Relaxed structures from a DFT study of HfCp(NMe2)3 adsorbed on bare NiSi(010), in the setting Pnma, whose b is the shortest axis

They can include metastable forms and reference structures, such as a clean host or a free molecule. Learned potentials proposed many of the starting structures, and made any amorphous part.

A slab (C11H23HfN3Ni80Si80), relaxed in r2SCAN+rVV10 with the first 64 atoms held:
198
Lattice="15.057 0 0 -1.2938 15.0013 0 0 0 31" pbc="T T F"
Si 0.959 0.353 5
Si 8.488 0.353 5
Si 4.033 0.986 5
Si 11.562 0.986 5
Ni 6.283 1.199 5
Ni 13.811 1.199 5
Ni 0.978 2.612 5
Ni 8.506 2.612 5
Si 4.4 4.103 5
Si 11.929 4.103 5
Si -0.054 4.736 5
Si 7.474 4.736 5
Ni 2.195 4.949 5
Ni 9.724 4.949 5
Ni 4.419 6.363 5
Ni 11.947 6.363 5
Si 0.312 7.853 5
Si 7.841 7.853 5
Si 3.386 8.487 5
Si 10.915 8.487 5
Ni 5.636 8.699 5
Ni 13.165 8.699 5
Ni 0.331 10.113 5
Ni 7.859 10.113 5
Si 3.753 11.604 5
Si 11.282 11.604 5
Si -0.701 12.237 5
Si 6.827 12.237 5
Ni 1.548 12.45 5
Ni 9.077 12.45 5
Ni 3.772 13.863 5
Ni 11.3 13.863 5
Ni 2.463 1.138 6.674
Ni 9.991 1.138 6.674
Ni 4.686 2.551 6.674
Ni 12.215 2.551 6.674
Si 6.936 2.764 6.674
Si 14.464 2.764 6.674
Si 2.482 3.398 6.674
Si 10.01 3.398 6.674
Ni 5.904 4.888 6.674
Ni 13.432 4.888 6.674
Ni 0.599 6.302 6.674
Ni 8.127 6.302 6.674
Si 2.848 6.515 6.674
Si 10.377 6.515 6.674
Si 5.922 7.148 6.674
Si 13.451 7.148 6.674
Ni 1.816 8.639 6.674
Ni 9.344 8.639 6.674
Ni 4.04 10.052 6.674
Ni 11.568 10.052 6.674
Si 6.289 10.265 6.674
Si 13.818 10.265 6.674
Si 1.835 10.898 6.674
Si 9.363 10.898 6.674
Ni 5.257 12.389 6.674
Ni 12.785 12.389 6.674
Ni -0.048 13.802 6.674
Ni 7.48 13.802 6.674
Si 2.201 14.015 6.674
Si 9.73 14.015 6.674
Si 5.275 14.649 6.674
Si 12.804 14.649 6.674
Si 8.354 0.463 8.19
Si 11.717 0.877 8.19
Si 11.803 4.213 8.184
Si 0.083 4.599 8.184
Si 0.169 7.989 8.167
Si 3.526 8.377 8.175
Si 3.641 11.721 8.19
Si 6.947 12.123 8.192
Ni 11.891 6.454 8.339
Ni 5.742 8.66 8.343
Ni 13.088 8.788 8.346
Ni 9.166 12.408 8.346
Si 1.065 0.29 8.43
Si 3.942 1.062 8.449
Ni 13.949 1.16 8.407
Ni 6.212 1.275 8.367
Ni 1.072 2.554 8.396
Ni 8.452 2.7 8.355
Si 4.48 4.035 8.409
Si 7.418 4.813 8.411
Ni 2.297 4.876 8.414
Ni 9.67 5.03 8.376
Ni 4.506 6.305 8.382
Si 7.934 7.798 8.422
Si 10.837 8.569 8.421
Ni 7.947 10.063 8.365
Ni 0.269 10.223 8.372
Si 11.361 11.553 8.418
Si -0.765 12.336 8.415
Ni 1.496 12.535 8.378
Ni 11.4 13.82 8.392
Ni 3.721 13.953 8.351
Ni 10.009 1.132 9.592
Ni 12.249 2.569 9.618
Ni 13.45 4.879 9.584
Ni 0.562 6.33 9.573
Ni 1.824 8.642 9.581
Ni 4.048 10.063 9.617
Ni 5.278 12.378 9.633
Ni 7.464 13.813 9.623
Si 10.103 3.356 9.895
Si 2.784 6.626 9.872
Si 13.499 7.129 9.887
Si 6.267 10.334 9.915
Si 1.946 10.862 9.891
Si 9.674 14.085 9.891
Si 5.346 14.616 9.915
Si 14.499 2.858 10.034
Ni 4.658 2.599 10.223
Si 6.955 2.67 10.171
Ni 5.988 4.89 10.221
Ni 8.127 6.382 10.25
Si 10.424 6.474 10.157
Si 5.886 7.198 10.154
Ni 11.532 10.125 10.235
Si 13.799 10.128 10.159
Si 9.268 10.931 10.168
Ni 12.845 12.406 10.223
Si 2.268 13.932 10.181
Si 12.791 14.733 10.231
Si 2.2 3.311 10.297
Ni 9.414 8.64 10.253
Ni -0.049 13.886 10.257
Ni 2.548 1.07 10.351
Si 4.046 4.506 11.374
Ni 1.855 5.29 11.42
Si -0.266 11.908 11.429
Si 11.223 1.202 11.523
Ni 8.865 2.345 11.497
Si 12.142 3.791 11.519
Si 14.581 5.067 11.528
Ni 12.305 6.1 11.516
Ni 4.198 6.696 11.548
Si 0.552 7.52 11.543
Ni 5.339 9.032 11.523
Ni 0.689 9.819 11.47
Ni 8.77 12.79 11.524
Ni 4.151 13.571 11.54
Si 8.759 0.017 11.581
Ni 6.643 0.985 11.625
Ni 13.521 1.579 11.625
Si 7.851 4.462 11.602
Ni 10.04 4.774 11.567
Ni 13.488 8.47 11.63
Si 3.028 8.715 11.551
Ni 7.634 10.427 11.624
Si 4.042 11.248 11.593
Si 10.966 11.957 11.608
Ni 1.92 12.227 11.604
Si 6.473 12.452 11.598
Ni 11.086 14.172 11.554
Si 4.452 0.703 11.655
Si 7.548 8.203 11.664
Si 11.273 8.223 11.673
Si 0.681 0.708 11.843
Ni 0.605 3.039 12.054
H 13.565 13.025 13.265
H 0.887 13.412 13.348
H 3.265 3.493 13.384
H 12.436 14.356 13.513
N -0.576 14.92 13.599
C 13.396 13.941 13.841
H 1.54 14.973 13.834
H 1.824 5.435 13.868
H 2.765 1.917 13.961
N 1.244 3.403 14.007
C 0.704 14.291 13.981
C 2.645 2.987 14.138
H 11.923 3.722 14.165
H 0.143 5.193 14.322
H 11.094 1.348 14.36
C 1.149 4.799 14.454
N 13.072 2.003 14.616
H 13.579 4.057 14.612
Hf 0.032 1.788 14.666
C 12.732 3.396 14.833
H 12.22 0.093 14.875
H 13.342 13.678 14.898
C 11.97 1.148 14.991
H 0.677 13.963 15.02
H 3.055 3.239 15.122
H 1.434 4.888 15.509
H 12.41 3.577 15.869
H 11.665 1.324 16.035
H 2.654 0.889 16.333
C 1.64 1.175 16.564
H -0.735 14.228 16.626
C 0.531 0.302 16.707
C 1.186 2.48 16.834
H 1.79 3.372 16.843
C 14.461 1.066 17.056
C -0.197 2.421 17.116
H 13.466 0.688 17.227
H 14.225 3.262 17.351

A slab (C11H23HfN3Ni80Si80), relaxed in r2SCAN+rVV10 with the first 64 atoms held:
198
Lattice="15.057 0 0 -1.2938 15.0013 0 0 0 31" pbc="T T F"
Si 0.959 0.353 5
Si 8.488 0.353 5
Si 4.033 0.986 5
Si 11.562 0.986 5
Ni 6.283 1.199 5
Ni 13.811 1.199 5
Ni 0.978 2.612 5
Ni 8.506 2.612 5
Si 4.4 4.103 5
Si 11.929 4.103 5
Si -0.054 4.736 5
Si 7.474 4.736 5
Ni 2.195 4.949 5
Ni 9.724 4.949 5
Ni 4.419 6.363 5
Ni 11.947 6.363 5
Si 0.312 7.853 5
Si 7.841 7.853 5
Si 3.386 8.487 5
Si 10.915 8.487 5
Ni 5.636 8.699 5
Ni 13.165 8.699 5
Ni 0.331 10.113 5
Ni 7.859 10.113 5
Si 3.753 11.604 5
Si 11.282 11.604 5
Si -0.701 12.237 5
Si 6.827 12.237 5
Ni 1.548 12.45 5
Ni 9.077 12.45 5
Ni 3.772 13.863 5
Ni 11.3 13.863 5
Ni 2.463 1.138 6.674
Ni 9.991 1.138 6.674
Ni 4.686 2.551 6.674
Ni 12.215 2.551 6.674
Si 6.936 2.764 6.674
Si 14.464 2.764 6.674
Si 2.482 3.398 6.674
Si 10.01 3.398 6.674
Ni 5.904 4.888 6.674
Ni 13.432 4.888 6.674
Ni 0.599 6.302 6.674
Ni 8.127 6.302 6.674
Si 2.848 6.515 6.674
Si 10.377 6.515 6.674
Si 5.922 7.148 6.674
Si 13.451 7.148 6.674
Ni 1.816 8.639 6.674
Ni 9.344 8.639 6.674
Ni 4.04 10.052 6.674
Ni 11.568 10.052 6.674
Si 6.289 10.265 6.674
Si 13.818 10.265 6.674
Si 1.835 10.898 6.674
Si 9.363 10.898 6.674
Ni 5.257 12.389 6.674
Ni 12.785 12.389 6.674
Ni -0.048 13.802 6.674
Ni 7.48 13.802 6.674
Si 2.201 14.015 6.674
Si 9.73 14.015 6.674
Si 5.275 14.649 6.674
Si 12.804 14.649 6.674
Si 8.366 0.483 8.175
Si 11.689 0.884 8.19
Si 11.804 4.213 8.191
Si 0.068 4.612 8.189
Si 0.19 8 8.189
Si 3.507 8.369 8.183
Si 3.603 11.731 8.183
Si 6.975 12.105 8.166
Ni 8.457 2.714 8.344
Ni 11.898 6.448 8.346
Ni 5.732 8.65 8.339
Ni 7.955 10.044 8.346
Si 1.044 0.269 8.448
Si 3.958 1.06 8.409
Ni 13.905 1.156 8.351
Ni 6.217 1.28 8.383
Ni 1.06 2.548 8.367
Si 4.481 4.052 8.412
Si 7.41 4.824 8.422
Ni 2.288 4.901 8.356
Ni 9.666 5.032 8.365
Ni 4.504 6.315 8.376
Si 7.929 7.782 8.421
Si 10.858 8.562 8.418
Ni 13.113 8.795 8.392
Ni 0.281 10.247 8.407
Si 11.387 11.55 8.414
Si -0.772 12.337 8.429
Ni 9.192 12.397 8.373
Ni 1.482 12.539 8.398
Ni 11.39 13.818 8.378
Ni 3.689 13.96 8.417
Ni 10.002 1.148 9.616
Ni 12.202 2.572 9.632
Ni 13.445 4.872 9.621
Ni 0.592 6.318 9.589
Ni 1.83 8.673 9.618
Ni 4.029 10.068 9.579
Ni 5.288 12.355 9.571
Ni 7.482 13.811 9.58
Si 14.427 2.832 9.914
Si 10.081 3.382 9.915
Si 2.799 6.604 9.896
Si 13.526 7.096 9.889
Si 6.266 10.312 9.886
Si 9.684 14.124 9.891
Si 5.391 14.594 9.873
Si 1.925 10.937 10.035
Ni 2.513 1.113 10.224
Ni 4.68 2.634 10.222
Si 6.988 2.731 10.156
Si 2.385 3.407 10.172
Si 10.418 6.422 10.168
Si 5.878 7.191 10.157
Ni 9.42 8.609 10.235
Ni 11.581 10.114 10.222
Si 13.905 10.26 10.232
Si 9.227 10.867 10.161
Si 12.716 14.709 10.182
Ni 5.983 4.894 10.25
Ni 8.123 6.371 10.253
Ni 12.871 12.396 10.255
Si 2.137 13.715 10.307
Ni -0.123 13.882 10.349
Si 4.465 0.662 11.372
Si 10.917 12.015 11.422
Ni 4.142 13.549 11.422
Ni 13.488 1.553 11.54
Ni 8.864 2.345 11.523
Ni 1.896 5.284 11.497
Ni 12.313 6.086 11.522
Si 0.556 7.531 11.519
Si 3.058 8.678 11.518
Ni 5.344 9.034 11.514
Si 4.127 11.208 11.522
Si 6.475 12.45 11.541
Ni 8.753 12.782 11.469
Si 8.746 0.016 11.551
Ni 6.633 1.005 11.55
Si 11.182 1.246 11.592
Ni 0.733 2.954 11.626
Si 12.174 3.769 11.597
Si 4.093 4.456 11.601
Ni 10.056 4.751 11.624
Si -0.414 4.979 11.581
Ni 4.216 6.664 11.567
Si 11.294 8.203 11.607
Ni 13.49 8.512 11.551
Ni 0.737 9.851 11.633
Ni 7.601 10.416 11.631
Ni 11.045 14.218 11.605
Si 0.643 0.747 11.654
Si 7.848 4.474 11.664
Si 7.548 8.188 11.672
Si -0.318 11.991 11.84
Ni 2.013 12.095 12.063
H 12.087 10.966 13.277
H 12.372 13.362 13.32
H 13.477 9.902 13.472
H 2.398 14.75 13.478
N 13.941 11.968 13.592
C 13.024 10.832 13.83
H -1.165 14.081 13.848
H 4.34 13.369 13.908
H 0.804 14.189 13.942
N 2.332 12.711 14.029
C 13.245 13.214 13.972
H 2.872 8.268 14.166
C 1.865 14.095 14.18
H 0.541 7.394 14.341
H 4.161 11.674 14.341
C 3.728 12.663 14.483
N 1.135 9.392 14.597
H 3.178 9.943 14.57
Hf 0.788 11.394 14.657
C 2.536 9.088 14.814
H 14.31 8.478 14.863
H 12.784 10.743 14.89
C 0.316 8.262 14.975
H 12.897 13.162 15.003
H 2.047 14.479 15.189
H 3.802 12.938 15.542
H 2.728 8.793 15.857
H 0.506 7.963 16.017
H -0.224 13.959 16.341
H 13.233 11.814 16.598
C 0.091 12.952 16.566
C -0.75 11.817 16.69
C 1.407 12.533 16.845
H 2.281 13.162 16.872
C 0.043 10.709 17.035
C 1.384 11.146 17.114
H -0.309 9.702 17.192
H 2.241 10.533 17.352

A slab (C11H23HfN3Ni80Si80), relaxed in r2SCAN+rVV10 with the first 64 atoms held:
198
Lattice="15.057 0 0 -1.2938 15.0013 0 0 0 31" pbc="T T F"
Si 0.959 0.353 5
Si 8.488 0.353 5
Si 4.033 0.986 5
Si 11.562 0.986 5
Ni 6.283 1.199 5
Ni 13.811 1.199 5
Ni 0.978 2.612 5
Ni 8.506 2.612 5
Si 4.4 4.103 5
Si 11.929 4.103 5
Si -0.054 4.736 5
Si 7.474 4.736 5
Ni 2.195 4.949 5
Ni 9.724 4.949 5
Ni 4.419 6.363 5
Ni 11.947 6.363 5
Si 0.312 7.853 5
Si 7.841 7.853 5
Si 3.386 8.487 5
Si 10.915 8.487 5
Ni 5.636 8.699 5
Ni 13.165 8.699 5
Ni 0.331 10.113 5
Ni 7.859 10.113 5
Si 3.753 11.604 5
Si 11.282 11.604 5
Si -0.701 12.237 5
Si 6.827 12.237 5
Ni 1.548 12.45 5
Ni 9.077 12.45 5
Ni 3.772 13.863 5
Ni 11.3 13.863 5
Ni 2.463 1.138 6.674
Ni 9.991 1.138 6.674
Ni 4.686 2.551 6.674
Ni 12.215 2.551 6.674
Si 6.936 2.764 6.674
Si 14.464 2.764 6.674
Si 2.482 3.398 6.674
Si 10.01 3.398 6.674
Ni 5.904 4.888 6.674
Ni 13.432 4.888 6.674
Ni 0.599 6.302 6.674
Ni 8.127 6.302 6.674
Si 2.848 6.515 6.674
Si 10.377 6.515 6.674
Si 5.922 7.148 6.674
Si 13.451 7.148 6.674
Ni 1.816 8.639 6.674
Ni 9.344 8.639 6.674
Ni 4.04 10.052 6.674
Ni 11.568 10.052 6.674
Si 6.289 10.265 6.674
Si 13.818 10.265 6.674
Si 1.835 10.898 6.674
Si 9.363 10.898 6.674
Ni 5.257 12.389 6.674
Ni 12.785 12.389 6.674
Ni -0.048 13.802 6.674
Ni 7.48 13.802 6.674
Si 2.201 14.015 6.674
Si 9.73 14.015 6.674
Si 5.275 14.649 6.674
Si 12.804 14.649 6.674
Si 8.364 0.463 8.191
Si 11.684 0.862 8.19
Si 11.806 4.249 8.189
Si 0.066 4.619 8.183
Si 0.162 7.981 8.183
Si 3.535 8.355 8.166
Si 3.631 11.734 8.175
Si 6.954 12.135 8.19
Ni 8.457 2.698 8.346
Ni 2.291 4.9 8.339
Ni 4.515 6.294 8.345
Ni 3.723 13.965 8.343
Si 1.041 0.302 8.412
Si 3.969 1.074 8.422
Ni 13.904 1.151 8.356
Ni 6.225 1.282 8.365
Ni 1.063 2.565 8.376
Si 4.489 4.032 8.421
Si 7.417 4.812 8.418
Ni 9.672 5.045 8.392
Ni 11.897 6.496 8.406
Si 7.946 7.799 8.414
Ni 5.752 8.646 8.373
Si 10.844 8.586 8.428
Ni 13.098 8.789 8.398
Ni 7.949 10.068 8.378
Ni 0.248 10.21 8.417
Si 11.366 11.52 8.448
Si -0.776 12.311 8.409
Ni 9.171 12.407 8.351
Ni 1.483 12.531 8.382
Ni 11.383 13.799 8.367
Ni 10.004 1.122 9.621
Ni 12.207 2.568 9.59
Ni 13.446 4.923 9.619
Ni 0.589 6.317 9.578
Ni 1.847 8.605 9.57
Ni 4.042 10.06 9.58
Ni 5.267 12.399 9.616
Ni 7.467 13.823 9.631
Si 14.415 2.853 9.896
Si 10.085 3.347 9.89
Si 2.826 6.562 9.886
Si 6.244 10.374 9.891
Si 1.951 10.844 9.873
Si 9.692 14.083 9.914
Si 5.346 14.633 9.915
Si 13.541 7.187 10.036
Si 6.978 2.672 10.168
Si 2.437 3.44 10.157
Ni 5.98 4.859 10.235
Ni 8.14 6.364 10.222
Si 10.464 6.509 10.232
Si 5.787 7.117 10.161
Si 9.274 10.958 10.182
Ni 12.836 12.364 10.223
Ni -0.054 13.885 10.222
Si 2.253 13.982 10.156
Si 12.708 14.658 10.172
Ni 2.542 1.144 10.25
Ni 4.683 2.621 10.253
Ni 9.43 8.645 10.254
Si 13.753 9.963 10.308
Ni 11.492 10.132 10.348
Si 7.477 8.265 11.422
Ni 0.702 9.798 11.421
Si -0.269 11.912 11.369
Ni 13.513 1.534 11.497
Ni 8.872 2.337 11.523
Si 12.172 3.781 11.522
Si -0.382 4.927 11.518
Ni 1.903 5.284 11.514
Si 0.686 7.457 11.521
Si 3.034 8.7 11.541
Ni 5.312 9.031 11.469
Ni 8.753 12.804 11.539
Ni 4.129 13.596 11.523
Si 8.733 0.019 11.597
Si 0.652 0.705 11.601
Ni 6.615 1.001 11.624
Si 11.202 1.229 11.581
Ni 0.776 2.914 11.567
Si 7.853 4.454 11.608
Ni 10.05 4.762 11.552
Ni 12.353 6.101 11.634
Ni 4.16 6.667 11.631
Ni 7.604 10.468 11.606
Si 4.012 11.267 11.551
Ni 1.899 12.256 11.55
Si 6.447 12.498 11.592
Ni 11.055 14.206 11.626
Si 4.408 0.724 11.663
Si 4.107 4.438 11.672
Si 10.965 11.999 11.651
Si 11.299 8.241 11.839
Ni 13.63 8.345 12.063
H 8.643 7.225 13.283
H 8.941 9.624 13.312
H 10.03 6.156 13.473
H 14.032 11.004 13.485
N 10.501 8.221 13.591
C 9.581 7.088 13.832
H 10.463 10.334 13.844
H 0.903 9.615 13.904
H 12.43 10.451 13.933
N 13.95 8.964 14.028
C 9.811 9.471 13.967
H 14.487 4.506 14.171
C 13.488 10.35 14.18
H 0.719 7.922 14.343
H 12.158 3.651 14.351
C 0.29 8.913 14.482
N 12.762 5.648 14.601
H -0.248 6.182 14.561
Hf 12.406 7.649 14.657
C 14.162 5.335 14.814
H 10.875 4.741 14.872
H 9.345 6.999 14.894
C 11.938 4.522 14.983
H 9.458 9.424 14.996
H 13.665 10.729 15.192
H 0.365 9.191 15.54
H 14.355 5.046 15.858
H 12.128 4.225 16.026
H 11.418 10.224 16.338
H 9.79 8.101 16.592
C 11.719 9.213 16.564
C 10.863 8.09 16.686
C 13.03 8.776 16.846
H 13.911 9.394 16.875
C 11.64 6.971 17.033
C 12.987 7.39 17.116
H 11.275 5.969 17.189
H 13.835 6.765 17.356

A slab (C11H23HfN3Ni80Si80), relaxed in r2SCAN+rVV10 with the first 64 atoms held:
198
Lattice="15.057 0 0 -1.2938 15.0013 0 0 0 31" pbc="T T F"
Si 0.959 0.353 5
Si 8.488 0.353 5
Si 4.033 0.986 5
Si 11.562 0.986 5
Ni 6.283 1.199 5
Ni 13.811 1.199 5
Ni 0.978 2.612 5
Ni 8.506 2.612 5
Si 4.4 4.103 5
Si 11.929 4.103 5
Si -0.054 4.736 5
Si 7.474 4.736 5
Ni 2.195 4.949 5
Ni 9.724 4.949 5
Ni 4.419 6.363 5
Ni 11.947 6.363 5
Si 0.312 7.853 5
Si 7.841 7.853 5
Si 3.386 8.487 5
Si 10.915 8.487 5
Ni 5.636 8.699 5
Ni 13.165 8.699 5
Ni 0.331 10.113 5
Ni 7.859 10.113 5
Si 3.753 11.604 5
Si 11.282 11.604 5
Si -0.701 12.237 5
Si 6.827 12.237 5
Ni 1.548 12.45 5
Ni 9.077 12.45 5
Ni 3.772 13.863 5
Ni 11.3 13.863 5
Ni 2.463 1.138 6.674
Ni 9.991 1.138 6.674
Ni 4.686 2.551 6.674
Ni 12.215 2.551 6.674
Si 6.936 2.764 6.674
Si 14.464 2.764 6.674
Si 2.482 3.398 6.674
Si 10.01 3.398 6.674
Ni 5.904 4.888 6.674
Ni 13.432 4.888 6.674
Ni 0.599 6.302 6.674
Ni 8.127 6.302 6.674
Si 2.848 6.515 6.674
Si 10.377 6.515 6.674
Si 5.922 7.148 6.674
Si 13.451 7.148 6.674
Ni 1.816 8.639 6.674
Ni 9.344 8.639 6.674
Ni 4.04 10.052 6.674
Ni 11.568 10.052 6.674
Si 6.289 10.265 6.674
Si 13.818 10.265 6.674
Si 1.835 10.898 6.674
Si 9.363 10.898 6.674
Ni 5.257 12.389 6.674
Ni 12.785 12.389 6.674
Ni -0.048 13.802 6.674
Ni 7.48 13.802 6.674
Si 2.201 14.015 6.674
Si 9.73 14.015 6.674
Si 5.275 14.649 6.674
Si 12.804 14.649 6.674
Si 8.395 0.501 8.205
Si 11.663 0.86 8.207
Si 11.781 4.256 8.154
Si 0.095 4.609 8.168
Si 0.194 7.981 8.182
Si 3.508 8.386 8.196
Si 3.631 11.715 8.196
Si 6.944 12.111 8.193
Ni 13.901 1.145 8.337
Ni 9.164 12.396 8.35
Si 1.039 0.286 8.418
Si 3.969 1.068 8.421
Ni 6.231 1.287 8.368
Ni 1.074 2.549 8.352
Ni 8.452 2.738 8.424
Si 4.493 4.052 8.415
Si 7.393 4.843 8.443
Ni 2.305 4.906 8.36
Ni 9.649 5.038 8.378
Ni 4.506 6.319 8.377
Ni 11.867 6.472 8.411
Si 10.838 8.57 8.419
Ni 5.729 8.653 8.358
Ni 13.101 8.783 8.38
Ni 7.941 10.047 8.375
Ni 0.279 10.213 8.35
Si 11.365 11.544 8.417
Si -0.77 12.328 8.425
Ni 1.488 12.533 8.367
Ni 11.388 13.803 8.364
Ni 3.715 13.954 8.355
Si 7.925 7.768 8.452
Ni 12.227 2.592 9.498
Ni 13.467 4.865 9.566
Ni 0.599 6.312 9.596
Ni 1.826 8.645 9.631
Ni 4.024 10.073 9.641
Ni 5.268 12.381 9.632
Ni 7.467 13.812 9.591
Ni 10.036 1.149 9.701
Si 14.439 2.812 9.883
Si 2.806 6.61 9.903
Si 13.56 7.102 9.883
Si 6.246 10.335 9.917
Si 1.902 10.882 9.918
Si 9.679 14.092 9.869
Si 5.344 14.614 9.891
Si 10.138 3.419 9.967
Ni 2.518 1.126 10.233
Ni 4.663 2.623 10.226
Si 6.96 2.735 10.183
Si 2.357 3.401 10.169
Si 5.825 7.196 10.19
Ni 9.395 8.614 10.241
Ni 11.558 10.137 10.24
Si 13.861 10.227 10.162
Si 9.284 10.922 10.177
Ni 12.851 12.401 10.249
Si 2.221 13.933 10.167
Si 12.724 14.696 10.159
Ni 5.964 4.891 10.272
Si 10.324 6.261 10.271
Ni 8.056 6.356 10.342
Ni -0.075 13.885 10.255
Ni 12.308 6.038 11.426
Si 11.336 8.169 11.429
Si 8.703 0.035 11.494
Ni 13.423 1.537 11.49
Si 12.287 3.688 11.464
Si 4.037 4.507 11.526
Si -0.418 4.966 11.549
Ni 1.865 5.292 11.502
Ni 5.317 9.051 11.544
Ni 0.678 9.855 11.526
Ni 8.777 12.804 11.504
Ni 4.123 13.602 11.519
Si 4.391 0.705 11.604
Ni 6.601 1.016 11.577
Ni 8.907 2.334 11.564
Ni 0.708 2.929 11.622
Ni 4.162 6.713 11.62
Si 0.57 7.524 11.562
Si 7.519 8.246 11.642
Ni 13.508 8.505 11.567
Si 3.012 8.737 11.602
Ni 7.626 10.456 11.616
Si 3.987 11.282 11.596
Si 10.975 11.99 11.627
Ni 1.867 12.261 11.621
Si 6.47 12.479 11.586
Ni 11.03 14.221 11.572
Si 0.615 0.711 11.657
Si -0.341 11.982 11.66
Si 7.843 4.394 11.787
Si 11.1 1.208 11.993
Ni 10.176 4.556 11.952
H 5.403 3.225 13.135
H 6.926 6.323 13.487
H 6.732 2.139 13.572
N 7.242 4.212 13.554
H 8.837 6.611 13.65
H 10.485 7.219 13.712
C 6.275 3.114 13.788
N 10.837 1.39 13.921
N 10.333 5.138 13.923
H 12.347 5.79 13.885
H 9.421 14.261 13.904
H 12.773 2.268 14.069
H 5.554 5.397 14.053
C 6.645 5.464 14.095
C 9.795 6.481 14.14
H 9.174 0.07 14.204
Hf 9.353 3.3 14.221
C 10.244 0.111 14.408
H 12.729 0.545 14.391
C 12.183 1.483 14.541
H 12.143 4.143 14.465
C 11.695 5.138 14.483
H 5.925 3.113 14.819
H 6.954 5.653 15.124
H 9.7 6.71 15.208
H 11.68 5.508 15.515
H 9.114 14.989 15.476
H 12.108 1.676 15.614
H 7.68 1.345 16.157
H 6.913 3.924 16.241
C 8.323 2.204 16.286
C 7.921 3.561 16.323
C 9.71 2.183 16.551
C 9.051 4.361 16.561
H 10.318 1.307 16.675
C 10.165 3.504 16.696
H 9.058 5.436 16.653
H 11.181 3.798 16.906
